Relaxed crystal structures

Rb2Ti6O13 (C2/m), relaxed in HSE06:
{"group": "C2/m", "cell": {"a": 15.984, "b": 3.8, "c": 9.101, "beta": 100.79}, "sites": [["Rb", "4i", 0.4558, 0, 0.2549], ["Ti", "4i", 0.1143, 0, 0.0949], ["Ti", "4i", 0.1749, 0, 0.4373], ["Ti", "4i", 0.2338, 0, 0.781], ["O", "2a", 0, 0, 0], ["O", "4i", 0.0833, 0, 0.2884], ["O", "4i", 0.14, 0, 0.6138], ["O", "4i", 0.1692, 0, 0.9154], ["O", "4i", 0.238, 0, 0.2373], ["O", "4i", 0.296, 0, 0.5717], ["O", "4i", 0.3581, 0, 0.891]]}

Lu2Ti2O7 (Fd-3m), relaxed in HSE06:
{"group": "Fd-3m", "origin": 2, "cell": {"a": 9.994}, "sites": [["Lu", "16d", 0.5, 0.5, 0.5], ["Ti", "16c", 0, 0, 0], ["O", "48f", 0.331, 0.125, 0.125], ["O", "8b", 0.375, 0.375, 0.375]]}

Lu2TiO5 (Pnma), relaxed in HSE06:
{"group": "Pnma", "cell": {"a": 10.191, "b": 3.622, "c": 11.138}, "sites": [["Lu", "4c", 0.1191, 0.25, 0.2241], ["Lu", "4c", 0.1356, 0.25, 0.556], ["Ti", "4c", 0.171, 0.25, 0.882], ["O", "4c", 0.4947, 0.25, 0.1057], ["O", "4c", 0.2247, 0.25, 0.0444], ["O", "4c", 0.2526, 0.25, 0.7295], ["O", "4c", 0.5024, 0.25, 0.6532], ["O", "4c", 0.2639, 0.25, 0.3847]]}

RbLuO2 (R-3m), relaxed in HSE06:
{"group": "R-3m", "cell": {"a": 3.414, "c": 19.461}, "sites": [["Rb", "3a", 0, 0, 0], ["Lu", "3b", 0, 0, 0.5], ["O", "6c", 0, 0, 0.2245]]}

HfTiO4 (Pnc2), no spin, relaxed in HSE06:
{"group": "Pnc2", "cell": {"a": 5.023, "b": 4.753, "c": 5.648}, "sites": [["Ti", "2a", 0, 0, 0.19], ["Hf", "2b", 0.5, 0, 0.8252], ["O", "4c", 0.1624, 0.2567, 0.3883], ["O", "4c", 0.6828, 0.2101, 0.1161]]}

Hf2TiO6 (P21/c), relaxed in HSE06:
{"group": "P2_1/c", "cell": {"a": 5.003, "b": 15.029, "c": 5.341, "beta": 96.94}, "sites": [["Hf", "4e", 0.2738, 0.0141, 0.2106], ["Hf", "4e", 0.2658, 0.3424, 0.192], ["Ti", "4e", 0.2674, 0.6773, 0.2125], ["O", "4e", 0.0346, 0.1031, 0.3662], ["O", "4e", 0.0656, 0.4367, 0.3639], ["O", "4e", 0.0967, 0.7639, 0.3822], ["O", "4e", 0.4216, 0.2349, 0.3862], ["O", "4e", 0.4466, 0.5929, 0.4669], ["O", "4e", 0.4578, 0.9195, 0.4707]]}

Hf2TiO6 (P21/c), no spin, relaxed in HSE06:
{"group": "P2_1/c", "cell": {"a": 15.122, "b": 5.121, "c": 5.286, "beta": 100.69}, "sites": [["Ti", "4e", 0.0834, 0.0733, 0.2198], ["Hf", "4e", 0.4226, 0.0408, 0.2044], ["Hf", "4e", 0.7648, 0.0447, 0.2248], ["O", "4e", 0.0169, 0.327, 0.3596], ["O", "4e", 0.3489, 0.3139, 0.3528], ["O", "4e", 0.6909, 0.3121, 0.3736], ["O", "4e", 0.1492, 0.812, 0.4204], ["O", "4e", 0.484, 0.7549, 0.4758], ["O", "4e", 0.8271, 0.7185, 0.4531]]}

Hf2TiO6 (Pca21), relaxed in HSE06:
{"group": "Pca2_1", "cell": {"a": 5.31, "b": 4.951, "c": 14.9}, "sites": [["Ti", "4a", 0.0494, 0.235, 0.0833], ["Hf", "4a", 0.0887, 0.2661, 0.4091], ["Hf", "4a", -0.0088, 0.2728, 0.739], ["O", "4a", 0.3663, 0.0413, 0.0321], ["O", "4a", 0.4065, 0.059, 0.3569], ["O", "4a", 0.3293, 0.0765, 0.6948], ["O", "4a", 0.108, 0.4548, -0.0132], ["O", "4a", 0.2769, 0.5404, 0.3223], ["O", "4a", 0.1876, 0.547, 0.6496]]}

Hf2TiO6 (Pca21), no spin, relaxed in HSE06:
{"group": "Pca2_1", "cell": {"a": 15.437, "b": 4.907, "c": 4.994}, "sites": [["Ti", "4a", 0.0094, 0.2717, 0.25], ["Hf", "4a", 0.3471, 0.2685, 0.2663], ["Hf", "4a", 0.6747, 0.2657, 0.2675], ["O", "4a", 0.1202, 0.0949, 0.147], ["O", "4a", 0.4586, 0.0398, 0.1349], ["O", "4a", 0.7896, 0.0738, 0.1354], ["O", "4a", 0.0723, 0.5528, 0.0073], ["O", "4a", 0.4155, 0.5285, 0.0111], ["O", "4a", 0.7444, 0.5385, 0.0118]]}

Hf7Ti3O20 (P-1), relaxed in HSE06:
{"group": "P-1", "cell": {"a": 5.066, "b": 24.914, "c": 5.339, "alpha": 90.52, "beta": 97.22, "gamma": 90.75}, "sites": [["Ti", "2i", 0.2511, 0.0064, 0.1929], ["Ti", "2i", 0.2699, 0.2922, 0.7064], ["Ti", "2i", 0.7714, 0.3053, 0.3218], ["Hf", "2i", 0.3151, 0.0907, 0.7435], ["Hf", "2i", 0.7671, 0.1049, 0.3181], ["Hf", "2i", 0.3238, 0.208, 0.2494], ["Hf", "2i", 0.7728, 0.1938, 0.8225], ["Hf", "2i", 0.7159, 0.3895, 0.7787], ["Hf", "2i", 0.2731, 0.4038, 0.2045], ["Hf", "2i", 0.2682, 0.492, 0.7114], ["O", "2i", 0.1109, 0.0573, 0.385], ["O", "2i", 0.0647, 0.0377, 0.8845], ["O", "2i", 0.5464, 0.0484, 0.0739], ["O", "2i", 0.6103, 0.0488, 0.5914], ["O", "2i", 0.9884, 0.1389, 0.6523], ["O", "2i", 0.9898, 0.1599, 0.1534], ["O", "2i", 0.4983, 0.1497, 0.4995], ["O", "2i", 0.4981, 0.149, 0.9996], ["O", "2i", 0.1236, 0.2413, 0.8939], ["O", "2i", 0.0804, 0.2611, 0.3949], ["O", "2i", 0.5596, 0.2502, 0.584], ["O", "2i", 0.6243, 0.25, 0.1012], ["O", "2i", 0.9182, 0.3566, 0.1372], ["O", "2i", 0.9597, 0.3361, 0.635], ["O", "2i", 0.4802, 0.3471, 0.4451], ["O", "2i", 0.4173, 0.3476, 0.9284], ["O", "2i", 0.0585, 0.46, 0.3676], ["O", "2i", 0.0523, 0.4365, 0.8713], ["O", "2i", 0.5428, 0.4476, 0.527], ["O", "2i", 0.546, 0.4495, 0.0269]]}

Hf2TiO6 (P21/c), no spin, relaxed in HSE06:
{"group": "P2_1/c", "cell": {"a": 5.03, "b": 5.077, "c": 15.614, "beta": 99.66}, "sites": [["Hf", "4e", 0.2807, 0.0377, 0.0723], ["Hf", "4e", 0.274, 0.0395, 0.3995], ["Ti", "4e", 0.2741, 0.0639, 0.7382], ["O", "4e", 0.0842, 0.3389, 0.1221], ["O", "4e", 0.069, 0.3278, 0.4494], ["O", "4e", 0.0577, 0.3168, 0.7782], ["O", "4e", 0.457, 0.7512, 0.1626], ["O", "4e", 0.4437, 0.7566, 0.4915], ["O", "4e", 0.4453, 0.7688, 0.82]]}

Hf7Ti3O20 (P2/c), relaxed in HSE06:
{"group": "P2/c", "cell": {"a": 24.074, "b": 5.614, "c": 5.11, "beta": 89.54}, "sites": [["Ti", "2e", 0, 0.1677, 0.25], ["Hf", "4g", 0.0972, 0.6889, 0.224], ["Hf", "4g", 0.2014, 0.1889, 0.22], ["Ti", "4g", 0.2986, 0.6674, 0.2388], ["Hf", "4g", 0.3957, 0.1884, 0.2569], ["Hf", "2f", 0.5, 0.6902, 0.25], ["O", "4g", 0.0433, 0.1034, 0.9328], ["O", "4g", 0.0518, 0.382, 0.3882], ["O", "4g", 0.1549, 0.1001, 0.5469], ["O", "4g", 0.1437, 0.3999, 0.0473], ["O", "4g", 0.2468, 0.1181, 0.8808], ["O", "4g", 0.2553, 0.3966, 0.4246], ["O", "4g", 0.3505, 0.1184, 0.5972], ["O", "4g", 0.342, 0.3967, 0.0524], ["O", "4g", 0.4429, 0.098, 0.9334], ["O", "4g", 0.4536, 0.3987, 0.4257]]}
